Relaxed crystal structures

Tl2Cu2SnS4 (Ibam), relaxed in r2SCANh:
{"group": "Ibam", "cell": {"a": 5.317, "b": 11.459, "c": 13.604}, "sites": [["Tl", "8j", 0.2365, 0.3788, 0], ["Cu", "8g", 0, 0.2762, 0.25], ["Sn", "4a", 0, 0, 0.25], ["S", "16k", 0.2311, 0.1297, 0.1447]]}

Li2SnS3 (Cc), relaxed in r2SCAN:
{"group": "Cc", "cell": {"a": 12.012, "b": 6.951, "c": 7.451, "beta": 120.98}, "sites": [["Li", "4a", 0, 0.0696, 0], ["Li", "4a", 0.1744, 0.4119, 0.5153], ["Sn", "4a", 0.3175, 0.0878, 0.9866], ["S", "4a", 0.1272, 0.0912, 0.3784], ["S", "4a", 0.2938, 0.4138, 0.8902], ["S", "4a", 0.4554, 0.0771, 0.3756]]}
